Relaxed structures: NbMoInC

In NbMoInC, every In atom was replaced by Mg, Al, Cd or Sn. Each began in the structure of NbMoInC, and the atoms and the lattice relaxed within its symmetry.

NbMoInC (P-3m1), relaxed in MS0 (VASP):
{"group": "P-3m1", "cell": {"a": 3.137, "c": 14.121}, "sites": [["C", "1a", 0, 0, 0], ["C", "1b", 0, 0, 0.5], ["In", "2d", "1/3", "2/3", 0.7434], ["Mo", "2d", "1/3", "2/3", 0.4215], ["Nb", "2d", "1/3", "2/3", 0.0849]]}

NbMoMgC (P-3m1), relaxed in PBEsol (our DFT code):
{"group": "P-3m1", "cell": {"a": 3.089, "c": 14.465}, "sites": [["C", "1a", 0, 0, 0], ["C", "1b", 0, 0, 0.5], ["Mg", "2d", "1/3", "2/3", 0.7414], ["Mo", "2d", "1/3", "2/3", 0.423], ["Nb", "2d", "1/3", "2/3", 0.0834]]}

NbMoMgC (P-3m1), relaxed in MS0 (VASP):
{"group": "P-3m1", "cell": {"a": 3.101, "c": 14.521}, "sites": [["C", "1a", 0, 0, 0], ["C", "1b", 0, 0, 0.5], ["Mg", "2d", "1/3", "2/3", 0.741], ["Mo", "2d", "1/3", "2/3", 0.423], ["Nb", "2d", "1/3", "2/3", 0.0833]]}

NbMoAlC (P-3m1), relaxed in r2SCAN (our DFT code):
{"group": "P-3m1", "cell": {"a": 3.063, "c": 13.649}, "sites": [["Al", "2d", "1/3", "2/3", 0.7414], ["C", "1a", 0, 0, 0], ["C", "1b", 0, 0, 0.5], ["Mo", "2d", "1/3", "2/3", 0.414], ["Nb", "2d", "1/3", "2/3", 0.0929]]}

NbMoAlC (P-3m1), relaxed in PBEsol (our DFT code):
{"group": "P-3m1", "cell": {"a": 3.049, "c": 13.572}, "sites": [["Al", "2d", "1/3", "2/3", 0.7419], ["C", "1a", 0, 0, 0], ["C", "1b", 0, 0, 0.5], ["Mo", "2d", "1/3", "2/3", 0.4143], ["Nb", "2d", "1/3", "2/3", 0.0923]]}

NbMoAlC (P-3m1), relaxed in MS0 (VASP):
{"group": "P-3m1", "cell": {"a": 3.061, "c": 13.606}, "sites": [["Al", "2d", "1/3", "2/3", 0.7416], ["C", "1a", 0, 0, 0], ["C", "1b", 0, 0, 0.5], ["Mo", "2d", "1/3", "2/3", 0.4141], ["Nb", "2d", "1/3", "2/3", 0.0923]]}

NbMoCdC (P-3m1), relaxed in PBEsol (our DFT code):
{"group": "P-3m1", "cell": {"a": 3.104, "c": 14.228}, "sites": [["C", "1a", 0, 0, 0], ["C", "1b", 0, 0, 0.5], ["Cd", "2d", "1/3", "2/3", 0.7444], ["Mo", "2d", "1/3", "2/3", 0.4231], ["Nb", "2d", "1/3", "2/3", 0.0834]]}

NbMoCdC (P-3m1), relaxed in MS0 (VASP):
{"group": "P-3m1", "cell": {"a": 3.115, "c": 14.313}, "sites": [["C", "1a", 0, 0, 0], ["C", "1b", 0, 0, 0.5], ["Cd", "2d", "1/3", "2/3", 0.7446], ["Mo", "2d", "1/3", "2/3", 0.4232], ["Nb", "2d", "1/3", "2/3", 0.0831]]}

NbMoSnC (P-3m1), relaxed in PBEsol (our DFT code):
{"group": "P-3m1", "cell": {"a": 3.19, "c": 13.598}, "sites": [["C", "1a", 0, 0, 0], ["C", "1b", 0, 0, 0.5], ["Mo", "2d", "1/3", "2/3", 0.4214], ["Nb", "2d", "1/3", "2/3", 0.0856], ["Sn", "2d", "1/3", "2/3", 0.742]]}

NbMoSnC (P-3m1), relaxed in MS0 (VASP):
{"group": "P-3m1", "cell": {"a": 3.2, "c": 13.608}, "sites": [["C", "1a", 0, 0, 0], ["C", "1b", 0, 0, 0.5], ["Mo", "2d", "1/3", "2/3", 0.4211], ["Nb", "2d", "1/3", "2/3", 0.0857], ["Sn", "2d", "1/3", "2/3", 0.7417]]}

NbMoMgC (P-3m1), held on the lattice of NbMoInC, relaxed in r2SCAN (our DFT code):
{"group": "P-3m1", "cell": {"a": 3.149, "c": 14.171}, "sites": [["C", "1a", 0, 0, 0], ["C", "1b", 0, 0, 0.5], ["Mg", "2d", "1/3", "2/3", 0.7411], ["Mo", "2d", "1/3", "2/3", 0.4228], ["Nb", "2d", "1/3", "2/3", 0.0843]]}

NbMoMgC (P-3m1), held on the lattice of NbMoInC, relaxed in PBEsol (our DFT code):
{"group": "P-3m1", "cell": {"a": 3.127, "c": 14.077}, "sites": [["C", "1a", 0, 0, 0], ["C", "1b", 0, 0, 0.5], ["Mg", "2d", "1/3", "2/3", 0.7417], ["Mo", "2d", "1/3", "2/3", 0.4226], ["Nb", "2d", "1/3", "2/3", 0.084]]}

NbMoMgC (P-3m1), held on the lattice of NbMoInC, relaxed in MS0 (VASP):
{"group": "P-3m1", "cell": {"a": 3.137, "c": 14.121}, "sites": [["C", "1a", 0, 0, 0], ["C", "1b", 0, 0, 0.5], ["Mg", "2d", "1/3", "2/3", 0.7413], ["Mo", "2d", "1/3", "2/3", 0.4225], ["Nb", "2d", "1/3", "2/3", 0.0839]]}
